Relaxed structures: amorphous Zr33B31Cu29Mo7

A learned potential made each cell by melting and quenching, and DFT then relaxed it at 0 K.

A cell of the glass, with its volume free (31 B, 29 Cu, 7 Mo and 33 Zr atoms), relaxed in r2SCAN:
100
Lattice="11.1292 0 0 0 11.1292 0 0 0 11.1292" pbc="T T T"
B 9.895 0.662 0.029
Mo 4.777 3.477 0.171
B 4.186 10.781 0.159
Zr 6.398 5.778 0.315
Zr 1.588 6.473 0.436
Zr 4.429 8.008 0.658
B 8.931 10.623 0.753
Cu 2.132 0.182 0.863
B 8.447 4.46 0.894
Cu 0.301 2.058 0.956
B 6.331 2.103 1.214
B 6.975 3.688 1.181
B 8.701 6.136 1.229
Cu 1.683 8.942 1.47
Zr 6.473 10.472 1.468
B 4.122 5.491 1.557
Zr 8.697 2.078 1.698
B 8.938 9.294 1.74
Mo 4.325 1.355 1.818
Zr 2.467 3.495 1.922
Zr 10.674 4.582 1.949
Mo 10.359 7.5 1.938
Cu 3.796 10.059 2.129
Zr 10.759 10.711 2.27
B 5.32 6.292 2.585
B 6.541 1.418 2.792
Zr 7.402 7.699 2.791
Zr 5.434 3.726 3.045
Mo 7.865 5.007 3.029
B 0.901 8.143 3.175
Cu 4.873 8.315 3.411
Zr 1.898 0.634 3.487
Zr 2.855 6.439 3.474
Cu 8.083 11.114 3.517
Cu 10.897 2.437 3.555
Cu 2.549 9.161 3.845
B 3.532 2.282 3.927
Cu 9.329 9.103 3.964
B 9.469 3.978 4.123
Zr 5.118 0.37 4.337
Cu 1.3 4.334 4.36
Zr 10.474 6.332 4.515
Cu 6.655 9.314 4.708
Zr 7.976 2.237 4.978
Cu 3.662 4.041 5.029
Cu 10.447 0.65 5.072
Zr 5.864 6.281 5.214
Zr 0.472 9.14 5.394
Cu 1.654 2.132 5.466
Cu 8.295 4.974 5.747
Cu 8.48 7.614 5.815
Cu 2.741 10.79 5.837
Cu 5.96 3.649 5.904
Zr 3.902 8.477 6.081
B 1.056 5.427 6.235
Zr 10.666 3.45 6.317
Zr 8.551 10.365 6.258
Cu 3.27 5.876 6.504
B 2.043 3.997 6.578
Zr 3.813 1.988 6.849
Cu 5.242 10.696 6.798
Cu 6.457 8.531 6.93
B 9.363 1.396 7.051
Cu 1.379 7.323 7.058
Mo 10.244 6.153 7.366
B 7.312 3.945 7.483
Zr 0.794 0.353 7.571
B 8.64 2.835 7.601
B 2.228 9.385 7.563
B 1.535 2.708 7.704
Cu 10.27 8.868 7.697
B 5.056 7.164 7.775
Zr 6.872 1.294 7.909
B 3.346 10.772 7.911
B 9.019 4.422 8.085
Zr 7.476 6.391 8.243
Zr 4.934 4.596 8.328
B 1.025 8.803 8.567
Cu 8.095 9.253 8.621
Zr 1.529 5.002 8.697
Cu 9.566 0.055 8.775
Mo 3.184 7.565 8.905
B 0.196 7.279 9.024
B 9.45 7.586 9.108
B 5.17 2.485 9.244
Zr 5.383 9.668 9.289
Zr 10.478 2.612 9.356
B 5.312 6.939 9.471
Zr 2.913 1.73 9.781
Zr 7.457 3.318 9.944
Mo 2.61 9.818 9.852
Cu 0.555 0.415 10.244
Zr 9.908 5.625 10.281
Cu 7.857 0.3 10.381
Cu 3.838 5.711 10.485
Cu 5.614 1.051 10.58
Zr 10.786 9.1 10.606
B 2.652 4.075 10.68
B 0.977 4.032 11.019
Zr 7.937 8.214 10.971

A cell of the glass, with its volume free (31 B, 29 Cu, 7 Mo and 33 Zr atoms), relaxed in r2SCAN:
100
Lattice="11.1751 0 0 0 11.1751 0 0 0 11.1751" pbc="T T T"
Zr 4.105 3.185 0.136
Cu 1.58 4.17 0.258
Zr 8.921 5.345 0.427
Cu 11.095 0.712 0.593
B 2.08 6.122 0.928
Cu 5.214 7.921 0.919
Cu 10.662 3.191 1.141
Zr 7.453 9.504 1.088
B 5.057 5.838 1.277
Cu 0.862 7.792 1.332
Zr 5.762 0.941 1.524
B 3.498 5.301 1.47
Cu 10.039 9.749 1.589
Cu 1.464 10.12 1.623
Cu 7.16 3.682 1.687
Cu 0.209 5.468 1.775
Cu 3.818 9.903 1.848
Zr 8.781 1.371 1.955
Zr 1.814 1.73 2.058
Mo 9.621 7.299 2.329
Zr 7.066 6.693 2.532
B 4.068 2.046 2.669
Cu 2.3 4.458 2.795
Zr 3.296 7.317 2.826
B 3.745 0.411 3.041
Cu 10.93 0.11 3.076
B 10.701 2.244 3.114
Zr 4.916 4.245 3.179
Zr 9.484 4.508 3.538
B 7.291 0.474 3.726
Zr 0.263 8.704 3.79
Cu 7.188 2.661 3.984
Cu 0.894 6.123 3.969
Zr 5.411 9.717 4.097
Cu 5.347 1.269 4.195
Zr 8.557 9.653 4.295
B 0.597 1.373 4.352
Mo 0.754 3.514 4.441
Cu 5.37 6.876 4.628
Mo 2.726 10.128 4.597
Cu 7.034 4.947 4.666
Zr 3.038 2.162 4.891
Cu 9.376 6.962 5.024
B 2.127 7.939 5.031
Zr 9.398 1.711 5.09
B 3.773 8.161 5.277
Cu 11.109 10.706 5.411
B 4.435 0.191 5.793
B 8.754 5.095 5.802
Cu 5.306 3.321 5.91
Zr 2.886 5.841 6.025
B 5.683 5.385 6.067
Cu 0.415 7.086 6.061
B 10.306 8.803 6.083
Zr 6.831 0.617 6.296
B 1.792 3.724 6.371
Cu 6.718 9.021 6.419
B 2.898 0.142 6.502
B 8.689 8.56 6.534
Zr 0.88 1.554 6.858
Mo 7.734 3.462 6.889
B 3.436 3.626 6.873
Mo 7.561 6.501 6.881
Cu 5.072 7.222 6.922
Zr 10.632 4.43 7.057
B 9.687 2.076 7.438
Zr 1.364 9.118 7.417
Zr 4.367 9.66 7.536
Zr 9.65 10.633 7.68
B 1.101 6.336 7.824
Zr 4.223 1.661 8.059
B 7.881 8.903 8.059
B 2.417 0.109 8.157
Zr 9.783 7.37 8.272
Zr 5.166 4.798 8.357
B 8.428 1.474 8.49
B 2.549 6.575 8.609
B 9.03 3.143 8.665
B 4.108 7.265 8.667
B 0.805 0.006 8.77
Zr 2.03 4.016 8.775
B 1.798 1.545 9.04
Cu 7.983 5.071 9.037
Zr 6.743 10.867 9.231
Mo 10.761 1.803 9.472
Zr 6.427 7.614 9.511
B 8.574 9.243 9.591
Cu 10.416 4.276 9.826
Zr 7.137 2.608 10.194
Zr 0.625 6.518 10.17
Zr 11.023 9.62 10.345
B 5.126 1.166 10.362
Mo 3.673 5.965 10.545
Zr 2.934 8.432 10.525
Zr 2.817 0.173 10.602
Cu 8.942 0.155 10.579
B 1.741 2.258 10.683
Cu 5.104 10.009 10.909
Cu 6.279 5.158 10.984
Cu 9.181 7.888 11.051

A cell of the glass, with its volume free (31 B, 29 Cu, 7 Mo and 33 Zr atoms), relaxed in r2SCAN:
100
Lattice="11.1553 0 0 0 11.1553 0 0 0 11.1553" pbc="T T T"
Cu 8.175 9.365 0.013
Cu 1.988 4.108 0.263
B 10.985 2.128 0.426
Zr 4.159 6.082 0.462
Zr 2.733 8.692 0.531
Zr 10.733 8.677 0.703
Zr 5.593 1.7 1.103
Zr 8.555 3.119 1.083
B 4.055 3.604 1.134
Zr 7.496 6.892 1.081
Cu 3.646 11.068 1.135
Cu 6.103 4.38 1.178
Cu 1.152 6.161 1.214
Cu 7.832 0.139 1.366
Cu 11.102 3.829 1.614
B 1.19 10.301 1.903
Zr 2.071 1.895 2.089
B 3.093 4.572 2.144
Zr 5.774 9.36 2.14
Zr 10.29 0.715 2.224
B 7.688 4.845 2.594
B 2.927 6.189 2.62
B 3.739 7.645 2.642
Mo 8.781 9.309 2.839
B 6.931 3.277 2.944
Mo 9.894 6.156 2.857
Mo 1.18 8.081 2.931
B 10.941 9.724 2.869
B 4.714 0.332 3.102
Cu 3.29 9.604 3.349
B 7.725 6.254 3.419
B 6.978 7.759 3.4
Zr 5.372 5.72 3.516
Zr 7.153 0.944 3.742
Zr 4.506 2.84 3.7
Zr 9.343 3.353 3.887
Zr 1.405 4.494 3.943
B 8.561 7.554 4.106
Mo 1.091 11.089 4.136
B 0.397 2.131 4.262
B 0.294 6.621 4.334
B 2.153 2.195 4.444
B 5.251 10.459 4.443
Cu 5.11 8.134 4.45
B 6.829 3.18 4.781
B 10.398 5.324 4.827
Mo 3.432 0.467 5.027
Zr 2.595 7.171 4.983
Zr 10.51 8.723 5.114
Mo 9.886 0.802 5.211
B 2.183 9.572 5.219
Zr 7.326 9.403 5.268
B 5.746 4.236 5.601
B 8.052 2.14 5.704
Zr 7.981 5.761 5.802
Cu 1.295 1.688 6.24
B 7.951 0.405 6.274
Cu 11.151 6.416 6.389
Zr 3.532 3.238 6.508
Zr 10.475 3.526 6.499
Zr 5.77 1.164 6.646
Zr 4.377 9.397 6.694
Zr 4.85 6.118 6.829
Cu 1.895 5.241 7.026
B 3.439 0.622 7.188
B 6.638 7.793 7.15
Cu 8.723 7.928 7.198
Cu 9.556 10.378 7.16
Cu 6.612 3.798 7.439
Cu 2.123 7.796 7.405
Zr 1.338 10.355 7.397
B 1.351 3.29 7.706
Mo 8.442 1.889 7.861
Cu 10.884 1.159 8.118
B 8.644 4.144 8.066
Cu 10.919 8.082 8.078
Cu 9.732 5.818 8.257
B 5.66 8.218 8.398
Zr 7.251 9.97 8.472
Cu 2.262 1.663 8.555
Cu 2.643 4.137 9.068
Zr 6.862 6.192 9.106
B 4.262 5.631 9.197
Cu 3.906 7.655 9.167
B 2.479 9.123 9.248
Cu 10.199 9.912 9.405
Zr 4.114 10.928 9.369
Cu 6.575 1.349 9.555
Zr 10.996 3.445 9.57
Zr 1.476 6.526 9.606
Zr 5.087 3.541 9.708
Cu 9.055 7.748 9.672
B 0.889 9.003 9.714
Cu 7.803 3.583 9.842
Zr 9.162 0.864 10.364
Cu 5.779 8.305 10.569
Zr 1.131 0.186 10.686
Cu 3.205 2.053 10.777
Cu 6.129 10.616 10.965
Zr 9.92 5.683 11.06

A cell of the glass, with its volume free (31 B, 29 Cu, 7 Mo and 33 Zr atoms), relaxed in r2SCAN:
100
Lattice="11.1421 0 0 0 11.1421 0 0 0 11.1421" pbc="T T T"
B 1.594 7.405 0.086
B 6.982 3.506 0.154
Mo 9.116 4.233 0.264
Zr 6.773 7.942 0.335
Zr 0.15 2.043 0.514
B 3.311 10.444 0.681
B 10.023 11.056 0.691
Zr 5.492 2.008 1.491
Cu 2.576 3.321 1.49
Cu 4.684 9.072 1.548
Zr 3.432 6.181 1.583
Cu 1.983 0.574 1.798
B 7.755 3.074 1.76
Zr 6.533 5.272 1.777
Cu 9.166 6.431 1.823
Cu 0.479 6.876 1.757
Cu 6.788 10.423 1.794
B 0.029 10.902 1.851
B 9.603 2.998 2.097
Zr 1.917 8.958 2.264
Zr 9.569 9.111 2.397
B 8.711 4.384 2.6
B 5.262 7.52 2.597
Zr 8.782 0.847 2.798
Cu 3.933 10.802 2.861
B 4.502 4.099 2.987
Zr 0.269 4.598 3.011
Cu 7.242 7.875 3.025
Cu 0.287 1.974 3.067
B 2.956 4.579 3.495
Cu 5.956 0.631 3.795
Zr 3.163 1.959 3.848
B 7.545 10.176 3.861
Cu 10.899 7.395 4.005
Cu 5.652 9.328 3.987
Cu 1.994 6.418 4.064
Cu 3.595 8.242 4.063
Zr 6.666 3.339 4.182
Zr 0.378 10.795 4.184
Zr 8.594 6.027 4.425
B 2.722 10.208 4.444
Mo 9.413 3.091 4.533
Zr 5.172 6.12 4.5
B 9.063 10.427 4.716
B 1.911 4.38 4.824
B 9.694 0.932 5.117
B 10.024 9.002 5.071
B 5.142 1.729 5.489
Mo 3.935 3.665 5.532
Cu 4.35 10.839 5.56
Zr 0.926 2.406 5.873
Zr 1.317 8.558 5.865
Zr 7.565 8.718 5.93
Zr 7.338 0.81 6.019
B 6.938 6.282 6.206
Cu 2.016 11.131 6.349
Zr 11.033 5.503 6.385
B 9.851 7.819 6.351
Cu 4.386 8.372 6.357
B 9.616 1.876 6.53
B 5.876 2.766 6.618
B 10.174 3.419 6.58
Zr 2.732 6.057 6.728
B 8.643 6.604 6.717
Zr 8.073 4.151 7.021
Zr 10.156 10.5 7.013
Zr 5.234 4.892 7.588
Cu 5.646 10.345 7.556
Zr 3.99 1.543 7.767
B 7.347 6.367 7.848
Cu 2.348 3.714 7.865
B 1.091 10.068 8.018
Cu 8.7 1.416 8.265
Mo 3.171 9.802 8.285
B 3.233 7.693 8.377
Cu 7.759 10.352 8.583
B 1.011 5.178 8.705
Zr 5.599 7.791 8.676
Cu 1.42 0.948 8.794
Zr 10.689 3.079 8.803
Zr 0.851 7.671 8.759
Zr 8.831 7.933 8.829
Zr 6.552 2.428 9.105
Cu 10.112 5.638 9.358
Cu 10.224 0.217 9.615
Mo 2.905 5.943 9.723
Mo 7.125 5.446 9.898
Cu 1.96 3.334 10.123
B 3.204 10.687 10.17
Zr 5.598 10.738 10.319
Zr 4.588 3.953 10.61
Mo 3.506 8.389 10.581
B 5.062 6.345 10.675
Zr 0.916 9.988 10.757
Cu 3.207 1.435 10.944
B 8.747 6.426 10.899
Cu 8.663 9.807 10.915
Zr 8.312 1.388 11.052
Cu 0.713 5.182 11.071
Cu 10.385 7.652 11.056

A cell of the glass, with its volume free (31 B, 29 Cu, 7 Mo and 33 Zr atoms), relaxed in r2SCAN:
100
Lattice="11.1426 0 0 0 11.1426 0 0 0 11.1426" pbc="T T T"
Cu 7.53 2.573 0.205
Cu 3.184 3.586 0.338
B 4.871 6.979 0.349
B 8.612 11.058 0.29
Cu 10.255 4.364 0.521
Zr 2.435 7.791 0.479
B 2.059 10.311 0.558
Cu 7.641 9.132 0.727
Mo 3.397 0.96 0.795
Zr 10.609 9.784 0.958
Zr 4.85 9.41 1.08
Cu 0.024 7.155 1.191
Cu 7.946 4.597 1.292
B 1.189 0.416 1.42
Zr 10.038 1.766 1.48
Cu 1.386 4.846 1.571
Cu 3.992 5.678 1.737
B 5.368 0.447 1.851
Zr 5.31 2.862 1.891
Zr 6.584 6.793 2.051
Zr 7.644 0.116 2.582
Zr 2.073 2.231 2.673
B 3.709 8.005 2.712
Zr 9.73 5.797 2.827
B 0.345 0.459 2.896
Zr 2.165 9.88 2.879
B 10.851 8.363 3.014
Cu 8.44 8.526 3.011
Zr 1.643 6.785 3.403
Cu 0.107 3.828 3.468
Cu 3.003 4.558 3.631
Mo 4.444 0.773 3.795
Zr 7.868 3.255 3.768
Cu 5.588 4.608 3.828
Cu 4.584 6.759 4.013
Mo 10.192 10.302 4.03
Zr 5.63 9.312 4.111
B 3.874 2.851 4.338
B 0.672 8.747 4.526
B 5.492 2.603 4.648
Mo 9.946 7.472 4.882
Zr 10.243 1.851 4.955
Zr 7.266 6.566 5.086
Cu 2.02 2.823 5.343
Zr 1.619 0.092 5.352
Cu 9.434 4.685 5.388
Zr 2.949 8.373 5.566
B 4.155 10.657 5.622
Zr 6.956 0.894 5.658
Zr 0.759 5.244 5.72
B 5.213 7.524 5.933
B 10.867 9.253 5.948
Zr 4.156 5.196 6.096
B 0.673 7.748 6.148
Zr 8.393 9.524 6.136
Cu 6.365 3.611 6.167
B 8.465 2.92 6.334
B 10.523 10.942 6.33
Zr 4.139 1.694 6.827
B 3.192 10.367 7.042
Mo 5.355 9.455 7.077
Cu 8.002 4.921 7.158
B 4.275 7.374 7.368
Cu 2.096 3.803 7.538
Cu 9.099 0.936 7.613
Zr 9.843 7.136 7.598
Zr 0.631 1.601 7.826
B 5.867 4.758 7.909
B 3.241 8.816 7.919
Zr 0.835 9.714 8.002
Zr 2.014 6.6 8.146
Zr 6.819 7.186 8.211
Cu 6.65 0.104 8.359
B 4.675 5.961 8.399
Zr 10.512 4.333 8.506
Zr 7.261 2.767 8.636
Cu 4.147 3.946 8.736
B 8.3 5.298 9.081
B 2.418 8.635 9.394
Zr 8.587 9.681 9.353
Cu 2.726 2.15 9.456
B 1.939 4.237 9.531
Zr 3.762 10.719 9.516
Mo 4.499 7.873 9.567
Cu 9.766 2.341 9.926
Cu 0.063 7.98 9.95
B 6.046 9.478 9.877
B 8.289 0.91 9.983
Cu 5.06 2.304 10.243
B 8.608 4.212 10.323
Cu 3.386 5.631 10.347
B 1.447 9.583 10.326
B 9.925 0.358 10.384
Cu 0.869 0.484 10.391
Zr 6.104 5.148 10.43
Cu 0.821 5.667 10.506
Cu 0.879 2.927 10.849
Zr 8.897 6.789 10.773
B 6.407 7.691 10.833
Mo 6.41 0.287 11.035

A cell of the glass, with its volume free (31 B, 29 Cu, 7 Mo and 33 Zr atoms), relaxed in r2SCAN:
100
Lattice="11.1226 0 0 0 11.1226 0 0 0 11.1226" pbc="T T T"
B 5.294 4.021 0.025
Cu 3.449 2.979 0.098
Zr 1.832 10.366 0.139
Zr 8.365 9.738 0.154
Zr 9.773 1.573 0.386
B 1.068 6.012 0.448
Zr 6.361 1.952 0.7
Cu 4.238 9.36 0.757
B 10.666 10.447 0.814
B 1.793 1.997 0.935
Zr 10.676 8.013 0.943
Cu 2.405 7.596 1.045
Zr 10.047 4.822 1.39
B 7.223 7.788 1.352
B 0.369 2.8 1.524
Zr 6.586 5.362 1.511
Mo 3.771 0.815 1.798
B 8.194 3.085 1.807
B 8.586 6.799 1.815
B 5.573 7.842 1.822
Cu 4.6 3.637 1.997
B 0.603 10.06 2.075
Cu 4.13 6.362 2.227
Zr 6.455 10.244 2.246
B 8.192 1.395 2.343
B 8.473 8.484 2.325
Zr 2.061 4.235 2.352
B 2.283 10.291 2.406
Mo 1.002 1.06 2.823
Cu 1.105 6.702 2.896
Zr 9.545 10.49 2.998
Mo 9.905 2.472 3.382
Cu 8.427 4.83 3.424
Zr 3.989 8.883 3.378
Zr 6.605 2.748 3.649
B 2.894 0.029 3.769
B 4.717 0.287 3.789
Cu 11.06 4.678 3.949
Zr 9.746 7.231 3.868
Zr 6.731 7.492 3.906
Cu 4.844 4.902 3.998
Zr 1.141 9.333 4.299
Zr 3.549 2.359 4.427
Cu 2.939 6.447 4.463
Cu 7.858 0.689 4.571
B 1.049 2.35 4.724
B 1.761 0.703 5.018
Cu 6.141 9.967 4.999
B 5.546 1.086 5.167
Cu 6.979 5.176 5.333
Cu 0.398 6.428 5.44
Cu 1.943 4.395 5.495
Cu 8.508 9.554 5.645
Zr 10.436 0.667 5.687
Cu 9.35 4.981 5.686
Cu 8.489 2.783 5.921
Zr 3.797 10.752 5.94
Cu 4.184 8.128 6.01
Cu 10.956 3.345 6.099
Cu 6.026 3.118 6.222
Cu 8.862 7.169 6.326
B 2.041 9.168 6.448
B 1.382 10.751 6.464
Zr 4.577 5.241 6.632
B 4.662 1.714 6.673
Zr 7.002 0.667 7.128
Zr 2.119 6.94 7.111
Zr 2.15 1.943 7.216
Zr 6.54 7.598 7.207
Zr 10.849 8.853 7.206
B 0.471 0.154 7.88
Cu 5.351 9.709 7.863
B 4.397 0.754 8.066
Cu 2.237 4.467 8.108
Zr 7.665 4.798 8.098
Zr 10.634 5.704 8.069
Zr 9.954 2.285 8.445
B 8.807 7.283 8.383
Cu 4.122 7.599 8.53
Mo 8.261 9.414 8.512
Zr 2.586 10 8.532
B 5.452 5.774 8.767
Zr 5.035 3.118 8.892
Cu 7.473 2.087 9.357
B 8.434 0.334 9.488
B 9.985 7.969 9.489
Mo 10.51 10.368 9.579
Cu 1.049 1.285 9.66
Mo 1.242 7.49 9.709
Cu 3.465 1.075 9.929
B 9.754 4.602 9.965
Zr 5.801 10.932 9.999
B 6.155 5.256 10.225
B 3.234 8.306 10.338
Zr 0.956 3.871 10.421
Zr 3.576 5.644 10.455
B 10.741 5.994 10.516
Mo 8.442 6.577 10.521
Zr 5.866 7.798 10.471
Cu 8.016 3.905 10.8
